Relaxed structures: Na3Li3TePo2

A uniaxial stress strained Na3Li3TePo2 along [001]. Positive strain is tensile. Indices refer to the conventional cell of the ordered crystal (Imm2). The atoms and the rest of the lattice relaxed, so that the only stress is the imposed one.

Na3Li3TePo2 (Imm2), relaxed in SCAN (VASP):
{"group": "Imm2", "cell": {"a": 4.985, "b": 14.906, "c": 7.036}, "sites": [["Li", "2a", 0, 0, 0.7436], ["Li", "4d", 0, 0.336, 0.7527], ["Na", "2a", 0, 0, 0.2553], ["Na", "4d", 0, 0.3363, 0.2484], ["Po", "4d", 0, 0.1665, 0.0004], ["Te", "2b", 0, 0.5, 0.9981]]}

Na3Li3TePo2 (Imm2), relaxed in PBEsol+D3(BJ) (SIESTA):
{"group": "Imm2", "cell": {"a": 4.877, "b": 14.614, "c": 6.896}, "sites": [["Li", "2a", 0, 0, 0.7439], ["Li", "4d", 0, 0.3363, 0.7529], ["Na", "2a", 0, 0, 0.2567], ["Na", "4d", 0, 0.3356, 0.2469], ["Po", "4d", 0, 0.1662, 0.0004], ["Te", "2b", 0, 0.5, 0.999]]}

Na3Li3TePo2 (Imm2), +0.75% uniaxial strain along [001], relaxed in r2SCAN (our DFT code):
{"group": "Imm2", "cell": {"a": 4.992, "b": 14.962, "c": 7.124}, "sites": [["Li", "2a", 0, 0, 0.7448], ["Li", "4d", 0, 0.3362, 0.7527], ["Na", "2a", 0, 0, 0.2564], ["Na", "4d", 0, 0.3355, 0.2469], ["Po", "4d", 0, 0.1661, 0.0003], ["Te", "2b", 0, 0.5, 0.999]]}

Na3Li3TePo2 (Imm2), +0.75% uniaxial strain along [001], relaxed in PBEsol (our DFT code):
{"group": "Imm2", "cell": {"a": 4.958, "b": 14.858, "c": 7.077}, "sites": [["Li", "2a", 0, 0, 0.7441], ["Li", "4d", 0, 0.3363, 0.753], ["Na", "2a", 0, 0, 0.2567], ["Na", "4d", 0, 0.3357, 0.2468], ["Po", "4d", 0, 0.1662, 0.0004], ["Te", "2b", 0, 0.5, 0.9988]]}

Na3Li3TePo2 (Imm2), +0.75% uniaxial strain along [001], relaxed in SCAN (VASP):
{"group": "Imm2", "cell": {"a": 4.963, "b": 14.884, "c": 7.099}, "sites": [["Li", "2a", 0, 0, 0.2553], ["Li", "4d", 0, 0.3358, 0.2469], ["Na", "2a", 0, 0, 0.7451], ["Na", "4d", 0, 0.3364, 0.7527], ["Po", "4d", 0, 0.1665, 0.9993], ["Te", "2b", 0, 0.5, 0.0016]]}

Na3Li3TePo2 (Imm2), +0.75% uniaxial strain along [001], relaxed in PBEsol+D3(BJ) (SIESTA):
{"group": "Imm2", "cell": {"a": 4.866, "b": 14.58, "c": 6.948}, "sites": [["Li", "2a", 0, 0, 0.7437], ["Li", "4d", 0, 0.3362, 0.753], ["Na", "2a", 0, 0, 0.2569], ["Na", "4d", 0, 0.3356, 0.2469], ["Po", "4d", 0, 0.1661, 0.0004], ["Te", "2b", 0, 0.5, 0.999]]}

Na3Li3TePo2 (Imm2), +1.5% uniaxial strain along [001], relaxed in r2SCAN (our DFT code):
{"group": "Imm2", "cell": {"a": 4.982, "b": 14.933, "c": 7.177}, "sites": [["Li", "2a", 0, 0, 0.7445], ["Li", "4d", 0, 0.3362, 0.7528], ["Na", "2a", 0, 0, 0.2565], ["Na", "4d", 0, 0.3355, 0.2469], ["Po", "4d", 0, 0.1661, 0.0003], ["Te", "2b", 0, 0.5, 0.999]]}

Na3Li3TePo2 (Imm2), +1.5% uniaxial strain along [001], relaxed in PBEsol (our DFT code):
{"group": "Imm2", "cell": {"a": 4.948, "b": 14.827, "c": 7.13}, "sites": [["Li", "2a", 0, 0, 0.744], ["Li", "4d", 0, 0.3362, 0.753], ["Na", "2a", 0, 0, 0.2568], ["Na", "4d", 0, 0.3357, 0.2468], ["Po", "4d", 0, 0.1661, 0.0004], ["Te", "2b", 0, 0.5, 0.9989]]}

Na3Li3TePo2 (Imm2), +1.5% uniaxial strain along [001], relaxed in PBEsol+D3(BJ) (SIESTA):
{"group": "Imm2", "cell": {"a": 4.856, "b": 14.547, "c": 7.0}, "sites": [["Li", "2a", 0, 0, 0.2566], ["Li", "4d", 0, 0.3362, 0.2469], ["Na", "2a", 0, 0, 0.743], ["Na", "4d", 0, 0.3356, 0.7532], ["Po", "4d", 0, 0.1661, 0.9996], ["Te", "2b", 0, 0.5, 0.001]]}

Na3Li3TePo2 (Imm2), +2.25% uniaxial strain along [001], relaxed in r2SCAN (our DFT code):
{"group": "Imm2", "cell": {"a": 4.973, "b": 14.904, "c": 7.23}, "sites": [["Li", "2a", 0, 0, 0.7443], ["Li", "4d", 0, 0.3361, 0.753], ["Na", "2a", 0, 0, 0.2565], ["Na", "4d", 0, 0.3355, 0.2468], ["Po", "4d", 0, 0.1661, 0.0003], ["Te", "2b", 0, 0.5, 0.999]]}

Na3Li3TePo2 (Imm2), +2.25% uniaxial strain along [001], relaxed in PBEsol (our DFT code):
{"group": "Imm2", "cell": {"a": 4.938, "b": 14.796, "c": 7.183}, "sites": [["Li", "2a", 0, 0, 0.7438], ["Li", "4d", 0, 0.3362, 0.7531], ["Na", "2a", 0, 0, 0.2569], ["Na", "4d", 0, 0.3357, 0.2467], ["Po", "4d", 0, 0.1661, 0.0003], ["Te", "2b", 0, 0.5, 0.9989]]}

Na3Li3TePo2 (Imm2), +2.25% uniaxial strain along [001], relaxed in PBEsol+D3(BJ) (SIESTA):
{"group": "Imm2", "cell": {"a": 4.845, "b": 14.515, "c": 7.051}, "sites": [["Li", "2a", 0, 0, 0.743], ["Li", "4d", 0, 0.3361, 0.7532], ["Na", "2a", 0, 0, 0.2571], ["Na", "4d", 0, 0.3356, 0.2468], ["Po", "4d", 0, 0.166, 0.0004], ["Te", "2b", 0, 0.5, 0.999]]}

Na3Li3TePo2 (Imm2), +2.25% uniaxial strain along [001], other dimensions held, relaxed in r2SCAN (our DFT code):
{"group": "Imm2", "cell": {"a": 5.002, "b": 14.991, "c": 7.23}, "sites": [["Li", "2a", 0, 0, 0.7446], ["Li", "4d", 0, 0.3362, 0.7528], ["Na", "2a", 0, 0, 0.2565], ["Na", "4d", 0, 0.3355, 0.2469], ["Po", "4d", 0, 0.1661, 0.0003], ["Te", "2b", 0, 0.5, 0.999]]}

Na3Li3TePo2 (Imm2), +2.25% uniaxial strain along [001], other dimensions held, relaxed in PBEsol (our DFT code):
{"group": "Imm2", "cell": {"a": 4.968, "b": 14.891, "c": 7.183}, "sites": [["Li", "2a", 0, 0, 0.7439], ["Li", "4d", 0, 0.3362, 0.7531], ["Na", "2a", 0, 0, 0.2567], ["Na", "4d", 0, 0.3357, 0.2468], ["Po", "4d", 0, 0.1661, 0.0004], ["Te", "2b", 0, 0.5, 0.9989]]}

Na3Li3TePo2 (Imm2), +2.25% uniaxial strain along [001], other dimensions held, relaxed in SCAN (VASP):
{"group": "Imm2", "cell": {"a": 4.986, "b": 14.901, "c": 7.205}, "sites": [["Li", "2a", 0, 0, 0.2561], ["Li", "4d", 0, 0.336, 0.2464], ["Na", "2a", 0, 0, 0.7468], ["Na", "4d", 0, 0.3364, 0.7517], ["Po", "4d", 0, 0.1666, 0.9995], ["Te", "2b", 0, 0.5, 0.002]]}

Na3Li3TePo2 (Imm2), +2.25% uniaxial strain along [001], other dimensions held, relaxed in PBEsol+D3(BJ) (SIESTA):
{"group": "Imm2", "cell": {"a": 4.876, "b": 14.618, "c": 7.051}, "sites": [["Li", "2a", 0, 0, 0.7432], ["Li", "4d", 0, 0.3362, 0.7533], ["Na", "2a", 0, 0, 0.2567], ["Na", "4d", 0, 0.3356, 0.2468], ["Po", "4d", 0, 0.1661, 0.0003], ["Te", "2b", 0, 0.5, 0.9992]]}
